Relaxed structures from a DFT study of O on N's site in a stack of monoclinic HfO2(010) between TiN(001) electrodes with 7.5 more O per nm²

They can include metastable forms and reference structures, such as a clean host or a free molecule. Learned potentials proposed many of the starting structures, and made any amorphous part.

A periodic cell (Hf56N59O129Ti60), relaxed in r2SCAN:
304
Lattice="10.59 0 0 3.6134 10.0883 0 0.1705 -0.6816 30.7804" pbc="T T T"
Ti 1.579 4.242 0.036
Ti 12.76 8.482 0.046
Ti 3.899 5.965 0.051
N 8.296 7.23 0.143
Ti 3.292 1.711 0.164
N 10.095 4.827 0.219
N 5.962 5.466 0.247
N 9.578 0.375 0.339
N 1.227 2.157 0.319
N 7.59 3.089 0.331
N 3.598 3.849 0.299
N 12.433 6.373 0.26
N 4.269 7.977 0.339
N 10.707 8.888 0.259
N 6.587 9.699 0.347
N 5.31 1.407 0.353
Ti 8.325 7.222 2.019
Ti 10.032 4.716 2.147
Ti 7.704 3.003 2.238
Ti 9.463 0.493 2.294
N 7.401 0.905 2.26
Ti 5.35 1.343 2.333
N 3.271 1.745 2.348
Ti 1.181 2.172 2.313
N 12.104 4.272 2.27
N 8.023 5.155 2.316
Ti 5.99 5.532 2.294
N 3.91 5.94 2.305
Ti 12.42 6.369 2.31
N 12.746 8.469 2.321
Ti 10.66 8.896 2.272
Ti 6.604 9.68 2.334
N 0.931 0.048 2.361
N 9.746 2.602 2.388
N 5.641 3.442 2.386
Ti 3.615 3.851 2.364
N 10.339 6.806 2.399
N 6.319 7.598 2.403
Ti 4.246 8.039 2.362
N 8.645 9.275 2.38
Ti 12.077 4.298 4.43
Ti 0.923 0.044 4.488
N 9.445 0.484 4.463
Ti 7.394 0.939 4.476
N 5.34 1.321 4.49
Ti 3.283 1.718 4.46
N 1.215 2.17 4.46
Ti 9.744 2.633 4.463
N 7.706 3.017 4.484
Ti 5.66 3.392 4.492
N 3.585 3.85 4.468
N 10.057 4.699 4.457
Ti 8.04 5.007 4.482
N 5.99 5.531 4.477
Ti 3.876 5.968 4.473
N 12.416 6.376 4.474
Ti 10.435 6.752 4.461
O 8.332 7.204 4.503
Ti 6.234 7.658 4.508
N 4.224 8.048 4.475
Ti 12.761 8.448 4.452
N 10.684 8.871 4.46
Ti 8.661 9.387 4.487
N 6.598 9.72 4.486
N 8.653 9.273 6.542
N 0.921 0.072 6.598
Ti 9.438 0.48 6.612
N 3.258 1.77 6.587
Ti 1.203 2.22 6.619
N 9.753 2.598 6.585
N 5.644 3.44 6.623
Ti 3.548 3.859 6.578
N 12.097 4.288 6.566
N 8.035 5.117 6.55
Ti 5.983 5.524 6.625
N 3.899 5.949 6.637
N 10.36 6.764 6.625
Ti 4.189 8.046 6.576
N 12.75 8.463 6.56
Ti 6.622 9.726 6.627
N 7.387 0.898 6.694
Ti 5.319 1.332 6.656
Ti 7.733 2.995 6.692
Ti 12.416 6.363 6.665
N 6.307 7.615 6.66
Ti 10.696 8.888 6.7
Ti 10.073 4.675 6.832
Ti 8.368 7.179 6.886
N 9.473 0.385 8.594
N 5.194 1.442 8.612
N 1.217 2.199 8.598
N 3.539 3.922 8.605
N 4.214 8.048 8.65
N 10.814 8.799 8.609
N 6.579 9.731 8.629
N 7.685 3.022 8.692
N 5.947 5.531 8.677
N 12.429 6.421 8.7
N 8.297 7.054 8.735
Ti 0.901 0.096 8.783
N 10.102 4.661 8.783
Ti 5.633 3.42 8.905
Ti 3.907 5.923 8.893
Ti 6.189 7.669 8.938
Ti 7.478 0.835 9.024
Ti 3.164 1.937 9.171
Ti 10.418 6.875 9.313
Ti 12.81 8.409 9.262
Ti 9.686 2.611 9.504
Ti 12.138 4.139 9.472
Ti 7.998 5.08 9.597
Ti 8.329 9.828 9.696
O 6.429 0.337 10.489
O 1.056 0.387 10.532
O 8.637 1.298 10.611
O 2.728 3.042 10.683
O 5.564 3.304 10.684
O 3.743 0.831 10.79
O 10.894 3.091 10.823
O 3.927 5.873 10.829
O 11.321 7.826 10.821
O 6.044 7.933 10.825
O 9.335 6.177 10.873
O 8.616 3.736 10.986
O 11.964 5.309 11.001
O 13.646 8.416 11.016
O 6.905 5.528 11.075
O 8.54 8.593 11.114
Hf 4.808 9.12 11.944
Hf 10.274 4.718 11.986
Hf 5.164 4.771 11.997
Hf 12.868 6.811 12.131
Hf 10.258 9.153 12.055
Hf 7.591 7.061 12.209
Hf 2.991 1.947 12.378
Hf 8.316 2.105 12.398
O 6.808 0.853 13.037
O 1.485 0.766 13.065
O 4.435 3.259 13.276
O 11.373 5.881 13.318
O 6.103 5.971 13.326
O 9.743 3.288 13.431
O 3.483 5.676 13.435
O 6.356 8.428 13.397
O 11.67 8.351 13.4
O 1.837 3.231 13.519
O 7.076 3.342 13.485
O 8.748 5.732 13.465
O 3.678 8.218 13.451
O 9.029 8.273 13.505
O 9.399 0.818 13.616
O 4.125 0.805 13.681
Hf 11.029 1.933 14.431
Hf 5.715 1.96 14.416
Hf 4.926 7.003 14.56
Hf 10.243 6.966 14.56
Hf 3.069 4.196 14.885
Hf 8.361 4.22 14.915
Hf 7.599 9.266 14.902
Hf 12.891 9.255 14.871
O 0.385 0.222 15.581
O 5.696 0.246 15.588
O 4.721 5.3 15.671
O 10.003 5.303 15.706
O 1.65 2.825 16.001
O 4.301 2.826 15.95
O 6.95 2.841 15.977
O 9.597 2.825 15.992
O 3.492 7.876 16.044
O 6.153 7.904 15.968
O 11.456 7.901 15.965
O 8.793 7.878 16.059
O 8.33 0.251 16.333
O 7.391 5.346 16.283
O 12.69 5.33 16.26
O 3.032 0.252 16.354
Hf 5.739 4.224 17.051
Hf 11.034 4.208 17.061
Hf 4.921 9.28 17.067
Hf 10.222 9.281 17.057
Hf 3.048 1.963 17.48
Hf 8.346 1.957 17.482
Hf 7.52 7.01 17.509
Hf 12.81 6.998 17.5
O 1.333 0.906 18.171
O 6.63 0.904 18.173
O 5.815 5.935 18.206
O 11.117 5.929 18.206
O 4.477 3.341 18.506
O 9.772 3.34 18.526
O 1.833 3.354 18.612
O 7.128 3.355 18.605
O 3.658 8.391 18.554
O 6.306 8.397 18.601
O 8.956 8.399 18.556
O 11.604 8.39 18.6
O 3.17 5.927 18.932
O 8.464 5.931 18.935
O 3.974 0.904 18.966
O 9.272 0.894 18.961
Hf 5.699 1.961 19.643
Hf 10.991 1.956 19.648
Hf 4.876 7.005 19.647
Hf 10.173 7.006 19.646
Hf 3.107 4.219 20.079
Hf 8.399 4.219 20.08
Hf 7.581 9.268 20.079
Hf 12.873 9.263 20.084
O 0.395 0.232 20.76
O 5.687 0.242 20.764
O 4.813 5.297 20.794
O 10.109 5.293 20.79
O 1.677 2.828 21.125
O 6.968 2.835 21.125
O 6.15 7.871 21.113
O 11.445 7.869 21.12
O 4.325 2.834 21.172
O 9.616 2.826 21.169
O 3.506 7.883 21.219
O 8.801 7.885 21.2
O 7.455 5.296 21.52
O 12.758 5.29 21.52
O 3.037 0.23 21.554
O 8.328 0.233 21.552
Hf 5.763 4.227 22.227
Hf 11.053 4.214 22.216
Hf 4.935 9.261 22.246
Hf 10.226 9.267 22.245
Hf 3.062 1.945 22.659
Hf 8.35 1.943 22.669
Hf 7.539 7.018 22.666
Hf 12.835 6.999 22.675
O 1.337 0.885 23.371
O 6.628 0.885 23.392
O 11.182 5.878 23.441
O 5.883 5.895 23.466
O 4.491 3.349 23.682
O 9.779 3.346 23.666
O 6.333 8.4 23.726
O 8.975 8.399 23.734
O 11.623 8.383 23.747
O 1.83 3.321 23.757
O 7.116 3.323 23.762
O 3.682 8.398 23.775
O 8.57 5.919 24.017
O 3.983 0.915 24.146
O 9.264 0.889 24.136
O 3.262 5.925 24.055
Hf 10.973 1.96 24.823
Hf 4.915 7.031 24.842
Hf 10.21 7.001 24.809
Hf 5.68 1.969 24.856
Hf 3.057 4.221 25.166
Hf 8.33 4.258 25.167
Hf 7.541 9.294 25.298
Hf 12.858 9.263 25.307
O 10.833 0.333 26.044
O 5.561 0.315 26.108
O 9.542 2.948 26.22
O 11.497 7.878 26.238
O 6.142 8 26.208
O 1.626 2.797 26.328
O 6.901 2.873 26.327
O 4.303 3.008 26.278
O 9.827 5.489 26.259
O 4.502 5.55 26.292
O 8.828 7.932 26.294
O 7.202 5.344 26.408
O 12.473 5.253 26.401
O 3.547 7.969 26.45
O 8.15 0.279 26.683
O 2.884 0.377 26.664
Hf 10.257 9.112 27.323
Hf 4.989 9.288 27.349
Hf 10.985 4.156 27.518
Hf 5.707 4.413 27.594
Hf 8.313 2.066 27.668
Hf 2.821 6.456 27.729
Hf 8.302 6.505 27.744
Hf 3.17 2.113 27.792
O 10.026 2.624 28.608
O 11.669 5.697 28.644
O 4.93 2.809 28.713
O 6.602 5.922 28.718
O 9.956 7.489 28.739
O 0.616 0.303 28.943
O 1.926 3.288 28.91
O 7.259 3.398 28.907
O 9.246 5.04 28.852
O 4.051 5.347 28.897
O 7.677 8.139 28.897
O 13.004 7.917 29.046
O 5.243 8.183 29.041
O 6.32 -0.157 29.108
O 3.31 0.748 29.194
O 8.529 0.788 29.232
Ti 10.232 1.405 30.039
Ti 10.592 6.122 30.13
Ti 6.408 7.097 30.236
Ti 8.892 8.632 30.205
Ti 8.193 4.318 30.415
Ti 5.76 2.821 30.464
Ti 4.802 9.294 30.56
Ti 7.488 0.287 30.698
